Relaxed structures from a DFT study of Ir(cyclo[CCHCHCHCH])(CO)2 adsorbed on Si-terminated IrSi(011) (axes b < a < c)

They can include metastable forms and reference structures, such as a clean host or a free molecule. Learned potentials proposed many of the starting structures, and made any amorphous part.

A slab (C7H4Ir49O2Si48), relaxed in rev-vdW-DF2 with the first 48 atoms held:
110
Lattice="13.176 0 0 -5.5698 11.9409 0 0 0 25" pbc="T T F"
Si 6.923 2.416 6
Si -0.296 2.818 6
Si 2.237 5.401 6
Si 8.194 5.803 6
Si -2.449 8.386 6
Si 3.507 8.788 6
Si 6.04 11.371 6
Si -1.179 11.774 6
Ir 0.398 0.6 6.788
Ir 4.62 2.107 6.788
Ir 8.888 3.585 6.788
Ir -0.066 5.092 6.788
Ir 4.201 6.571 6.788
Ir 8.423 8.078 6.788
Ir -0.485 9.556 6.788
Ir 3.737 11.063 6.788
Ir 6.696 0.194 7.05
Ir 10.963 1.672 7.05
Ir 2.009 3.179 7.05
Ir 6.277 4.657 7.05
Ir -2.677 6.164 7.05
Ir 1.59 7.643 7.05
Ir 5.812 9.15 7.05
Ir -3.096 10.628 7.05
Si 2.703 0.961 7.837
Si 8.66 1.364 7.837
Si 11.193 3.947 7.837
Si 3.973 4.349 7.837
Si 6.506 6.932 7.837
Si -0.713 7.334 7.837
Si 1.82 9.917 7.837
Si 7.777 10.319 7.837
Si 12.434 0.724 8.916
Si 5.215 1.126 8.916
Si 7.747 3.709 8.916
Si 0.528 4.111 8.916
Si 3.061 6.694 8.916
Si 9.018 7.096 8.916
Si -1.625 9.68 8.916
Si 4.331 10.082 8.916
Ir 10.131 0.415 9.704
Ir 1.222 1.894 9.704
Ir 5.444 3.401 9.704
Ir 9.712 4.879 9.704
Ir 0.758 6.386 9.704
Ir 5.025 7.864 9.704
Ir -3.929 9.371 9.704
Ir 0.339 10.849 9.704
Ir 7.518 1.501 9.909
Ir -1.359 2.994 9.937
Ir 7.115 5.957 9.905
Ir -1.85 7.479 9.905
Ir 2.424 8.945 9.931
Ir 6.643 10.456 9.918
Ir -2.264 11.919 9.905
Ir 2.852 4.503 9.965
Si 3.5 2.271 10.728
Si 9.498 2.651 10.713
Si -1.193 5.28 10.711
Si 4.847 5.632 10.733
Si 7.322 8.235 10.732
Si 0.129 8.62 10.742
Si 2.626 11.228 10.727
Si -4.54 11.596 10.742
Si 1.4 5.412 11.783
Si 0.161 2.041 11.897
Si 6.07 2.451 11.897
Si 8.557 5.074 11.878
Si 3.884 8.049 11.878
Si -3.253 8.439 11.884
Si -0.809 11.027 11.882
Si 5.237 11.388 11.879
Ir 6.814 0.227 12.547
Ir 10.945 1.783 12.523
Ir 6.242 4.782 12.565
Ir -2.547 6.192 12.559
Ir 1.563 7.723 12.575
Ir 5.943 9.175 12.577
Ir -3.112 10.767 12.595
Ir 4.139 1.264 12.711
Ir 2.151 3.266 12.667
Ir -0.538 4.187 12.7
Ir 8.331 2.826 12.76
Ir 8.002 7.274 12.779
Ir -1.026 8.788 12.79
Ir 3.285 10.243 12.768
Ir 7.468 11.782 12.763
Ir 3.634 5.794 12.897
Si 9.074 0.589 13.385
Si 10.319 3.976 13.399
Si 5.701 6.957 13.369
Si 8.201 9.555 13.426
Si 0.955 9.945 13.408
Si -0.384 6.555 13.483
Si 1.836 1.016 13.625
Si 4.459 3.494 13.633
Ir 1.415 5.318 14.525
C 2.239 3.332 14.814
C 3.11 6.357 14.861
C 1.662 2.016 15.333
C 3.662 3.399 15.413
H 0.595 2.019 15.602
O 3.641 6.995 15.708
H 3.925 4.344 15.911
C 0.611 5.427 16.195
C 2.645 1.493 16.312
C 3.779 2.224 16.308
H 2.477 0.588 16.898
H 4.663 2.023 16.913
O 0.141 5.478 17.252

A slab (C7H4Ir49O2Si48), relaxed in rev-vdW-DF2 with the first 48 atoms held:
110
Lattice="13.176 0 0 -5.5698 11.9409 0 0 0 25" pbc="T T F"
Si 6.923 2.416 6
Si -0.296 2.818 6
Si 2.237 5.401 6
Si 8.194 5.803 6
Si -2.449 8.386 6
Si 3.507 8.788 6
Si 6.04 11.371 6
Si -1.179 11.774 6
Ir 0.398 0.6 6.788
Ir 4.62 2.107 6.788
Ir 8.888 3.585 6.788
Ir -0.066 5.092 6.788
Ir 4.201 6.571 6.788
Ir 8.423 8.078 6.788
Ir -0.485 9.556 6.788
Ir 3.737 11.063 6.788
Ir 6.696 0.194 7.05
Ir 10.963 1.672 7.05
Ir 2.009 3.179 7.05
Ir 6.277 4.657 7.05
Ir -2.677 6.164 7.05
Ir 1.59 7.643 7.05
Ir 5.812 9.15 7.05
Ir -3.096 10.628 7.05
Si 2.703 0.961 7.837
Si 8.66 1.364 7.837
Si 11.193 3.947 7.837
Si 3.973 4.349 7.837
Si 6.506 6.932 7.837
Si -0.713 7.334 7.837
Si 1.82 9.917 7.837
Si 7.777 10.319 7.837
Si 12.434 0.724 8.916
Si 5.215 1.126 8.916
Si 7.747 3.709 8.916
Si 0.528 4.111 8.916
Si 3.061 6.694 8.916
Si 9.018 7.096 8.916
Si -1.625 9.68 8.916
Si 4.331 10.082 8.916
Ir 10.131 0.415 9.704
Ir 1.222 1.894 9.704
Ir 5.444 3.401 9.704
Ir 9.712 4.879 9.704
Ir 0.758 6.386 9.704
Ir 5.025 7.864 9.704
Ir -3.929 9.371 9.704
Ir 0.339 10.849 9.704
Ir 3.329 0.016 9.936
Ir -1.359 2.975 9.873
Ir 2.832 4.484 9.909
Ir 7.116 5.962 9.927
Ir -1.854 7.464 9.908
Ir 2.426 8.955 9.919
Ir 6.636 10.453 9.913
Ir 7.522 1.503 9.966
Si 3.482 2.281 10.749
Si 9.539 2.658 10.652
Si -1.178 5.245 10.731
Si 4.803 5.647 10.722
Si 7.312 8.242 10.724
Si 0.133 8.616 10.73
Si -4.549 11.601 10.713
Si 2.604 11.226 10.789
Si 6.05 2.375 11.786
Si 0.087 2.076 11.867
Si 8.598 4.995 11.904
Si 1.407 5.422 11.889
Si 3.881 8.076 11.888
Si -3.245 8.398 11.875
Si -0.745 11.036 11.897
Si 5.213 11.386 11.893
Ir 10.934 1.794 12.411
Ir 6.266 4.726 12.495
Ir -2.562 6.166 12.546
Ir -3.095 10.748 12.543
Ir 2.127 3.205 12.589
Ir 1.577 7.762 12.566
Ir 5.947 9.175 12.571
Ir 8.276 2.67 12.696
Ir 7.985 7.232 12.749
Ir 6.788 0.226 12.785
Ir 4.181 1.267 12.809
Ir -0.538 4.246 12.772
Ir 3.652 5.809 12.777
Ir -1.019 8.784 12.777
Ir 3.298 10.264 12.809
Ir 7.467 11.768 12.756
Si 1.824 0.99 13.426
Si -0.326 6.532 13.405
Si 5.653 6.939 13.367
Si 8.205 9.524 13.385
Si 4.298 3.622 13.481
Si 10.323 3.896 13.546
Si 0.956 9.93 13.468
Si 9.204 0.574 13.609
Ir 6.231 2.612 14.59
C 8.444 2.612 14.827
C 9.419 3.675 15.299
C 8.98 1.306 15.409
H 9.008 4.663 15.556
C 5.715 1.177 15.698
C 6.163 4.038 15.802
H 8.234 0.638 15.863
C 10.111 1.675 16.291
C 10.324 3.007 16.27
O 5.359 0.374 16.45
O 6.156 4.883 16.589
H 11.095 3.537 16.829
H 10.666 0.952 16.889

A slab (C7H4Ir49O2Si48), relaxed in rev-vdW-DF2 with the first 48 atoms held:
110
Lattice="13.176 0 0 -5.5698 11.9409 0 0 0 25" pbc="T T F"
Si 6.923 2.416 6
Si -0.296 2.818 6
Si 2.237 5.401 6
Si 8.194 5.803 6
Si -2.449 8.386 6
Si 3.507 8.788 6
Si 6.04 11.371 6
Si -1.179 11.774 6
Ir 0.398 0.6 6.788
Ir 4.62 2.107 6.788
Ir 8.888 3.585 6.788
Ir -0.066 5.092 6.788
Ir 4.201 6.571 6.788
Ir 8.423 8.078 6.788
Ir -0.485 9.556 6.788
Ir 3.737 11.063 6.788
Ir 6.696 0.194 7.05
Ir 10.963 1.672 7.05
Ir 2.009 3.179 7.05
Ir 6.277 4.657 7.05
Ir -2.677 6.164 7.05
Ir 1.59 7.643 7.05
Ir 5.812 9.15 7.05
Ir -3.096 10.628 7.05
Si 2.703 0.961 7.837
Si 8.66 1.364 7.837
Si 11.193 3.947 7.837
Si 3.973 4.349 7.837
Si 6.506 6.932 7.837
Si -0.713 7.334 7.837
Si 1.82 9.917 7.837
Si 7.777 10.319 7.837
Si 12.434 0.724 8.916
Si 5.215 1.126 8.916
Si 7.747 3.709 8.916
Si 0.528 4.111 8.916
Si 3.061 6.694 8.916
Si 9.018 7.096 8.916
Si -1.625 9.68 8.916
Si 4.331 10.082 8.916
Ir 10.131 0.415 9.704
Ir 1.222 1.894 9.704
Ir 5.444 3.401 9.704
Ir 9.712 4.879 9.704
Ir 0.758 6.386 9.704
Ir 5.025 7.864 9.704
Ir -3.929 9.371 9.704
Ir 0.339 10.849 9.704
Ir 7.521 1.503 9.91
Ir 2.833 4.482 9.928
Ir 7.109 5.955 9.907
Ir -1.847 7.484 9.909
Ir 2.429 8.951 9.939
Ir 6.642 10.454 9.916
Ir -2.262 11.922 9.908
Ir -1.352 3.007 9.953
Si 3.502 2.275 10.724
Si 9.506 2.651 10.722
Si -1.188 5.29 10.719
Si 4.817 5.629 10.746
Si 7.317 8.233 10.74
Si 0.137 8.62 10.745
Si 2.632 11.232 10.733
Si -4.543 11.596 10.749
Si 1.446 5.443 11.785
Si 0.185 2.057 11.906
Si 6.1 2.471 11.893
Si 8.577 5.093 11.88
Si 3.908 8.057 11.894
Si -3.253 8.445 11.89
Si -0.792 11.046 11.877
Si 5.26 11.407 11.882
Ir 10.972 1.802 12.544
Ir 6.832 0.246 12.555
Ir 6.271 4.798 12.56
Ir -2.531 6.207 12.571
Ir 1.59 7.739 12.593
Ir 5.957 9.196 12.586
Ir -3.096 10.774 12.6
Ir 4.163 1.28 12.702
Ir 2.183 3.291 12.678
Ir -0.494 4.212 12.716
Ir 8.358 2.844 12.774
Ir 7.992 7.279 12.792
Ir -1.013 8.815 12.791
Ir 3.302 10.26 12.775
Ir 7.492 11.806 12.787
Ir 3.68 5.814 12.856
Si 9.095 0.605 13.387
Si 10.346 3.995 13.401
Si 5.665 6.972 13.429
Si 8.21 9.564 13.428
Si 0.971 9.967 13.411
Si -0.37 6.604 13.458
Si 1.88 1.023 13.627
Si 4.489 3.521 13.602
Ir 1.381 5.308 14.565
C 2.319 3.317 14.812
C 1.768 1.998 15.35
C 3.735 3.425 15.399
C 2.556 6.452 15.51
H 0.709 1.988 15.651
H 3.994 4.389 15.859
C 0.145 4.88 15.913
O 3.133 7.161 16.221
C 2.777 1.499 16.316
C 3.89 2.261 16.303
O -0.569 4.604 16.776
H 2.639 0.591 16.904
H 4.785 2.086 16.898

A slab (C7H4Ir49O2Si48), relaxed in rev-vdW-DF2 with the first 48 atoms held:
110
Lattice="13.176 0 0 -5.5698 11.9409 0 0 0 25" pbc="T T F"
Si 6.923 2.416 6
Si -0.296 2.818 6
Si 2.237 5.401 6
Si 8.194 5.803 6
Si -2.449 8.386 6
Si 3.507 8.788 6
Si 6.04 11.371 6
Si -1.179 11.774 6
Ir 0.398 0.6 6.788
Ir 4.62 2.107 6.788
Ir 8.888 3.585 6.788
Ir -0.066 5.092 6.788
Ir 4.201 6.571 6.788
Ir 8.423 8.078 6.788
Ir -0.485 9.556 6.788
Ir 3.737 11.063 6.788
Ir 6.696 0.194 7.05
Ir 10.963 1.672 7.05
Ir 2.009 3.179 7.05
Ir 6.277 4.657 7.05
Ir -2.677 6.164 7.05
Ir 1.59 7.643 7.05
Ir 5.812 9.15 7.05
Ir -3.096 10.628 7.05
Si 2.703 0.961 7.837
Si 8.66 1.364 7.837
Si 11.193 3.947 7.837
Si 3.973 4.349 7.837
Si 6.506 6.932 7.837
Si -0.713 7.334 7.837
Si 1.82 9.917 7.837
Si 7.777 10.319 7.837
Si 12.434 0.724 8.916
Si 5.215 1.126 8.916
Si 7.747 3.709 8.916
Si 0.528 4.111 8.916
Si 3.061 6.694 8.916
Si 9.018 7.096 8.916
Si -1.625 9.68 8.916
Si 4.331 10.082 8.916
Ir 10.131 0.415 9.704
Ir 1.222 1.894 9.704
Ir 5.444 3.401 9.704
Ir 9.712 4.879 9.704
Ir 0.758 6.386 9.704
Ir 5.025 7.864 9.704
Ir -3.929 9.371 9.704
Ir 0.339 10.849 9.704
Ir 7.523 1.493 9.928
Ir -1.382 2.963 9.907
Ir 2.832 4.485 9.908
Ir 7.132 5.987 9.942
Ir 2.449 8.95 9.901
Ir 6.634 10.458 9.912
Ir -2.261 11.929 9.921
Ir -1.84 7.487 9.966
Si 3.513 2.266 10.721
Si 9.515 2.64 10.744
Si -1.191 5.252 10.721
Si 4.814 5.639 10.713
Si 7.271 8.26 10.747
Si 0.205 8.617 10.656
Si -4.568 11.609 10.726
Si 2.617 11.22 10.772
Si -3.361 8.361 11.761
Si 0.058 2.049 11.882
Si 6.12 2.411 11.887
Si 8.631 5.025 11.907
Si 1.392 5.429 11.888
Si 3.874 8.069 11.893
Si -0.782 11.008 11.854
Si 5.206 11.394 11.909
Ir 2.12 3.195 12.526
Ir 6.256 4.767 12.527
Ir 1.543 7.775 12.547
Ir -3.122 10.696 12.506
Ir 6.791 0.188 12.637
Ir 10.931 1.788 12.59
Ir -1.12 8.675 12.647
Ir 5.942 9.172 12.616
Ir -0.552 4.234 12.694
Ir -2.559 6.226 12.672
Ir 4.161 1.268 12.765
Ir 8.34 2.81 12.766
Ir 3.642 5.804 12.758
Ir 7.966 7.197 12.775
Ir 3.268 10.239 12.821
Ir 7.458 11.75 12.784
Si 9.058 0.581 13.443
Si 1.835 0.966 13.381
Si 4.376 3.559 13.373
Si 5.62 6.952 13.417
Si 8.153 9.539 13.519
Si 0.921 9.899 13.546
Si 10.311 3.994 13.623
Si -0.209 6.457 13.582
C -1.256 9.223 14.528
Ir -3.102 8.405 14.559
C -2.402 6.358 14.813
O -0.306 9.807 15.128
C 10.178 5.05 15.335
C -0.964 6.381 15.372
H 9.114 5.063 15.613
H -0.67 7.308 15.888
C -0.844 5.183 16.236
C -2.001 4.486 16.271
C -3.761 8.663 16.27
H 11.005 3.571 16.84
H 0.057 4.943 16.8
O 9.039 8.815 17.355
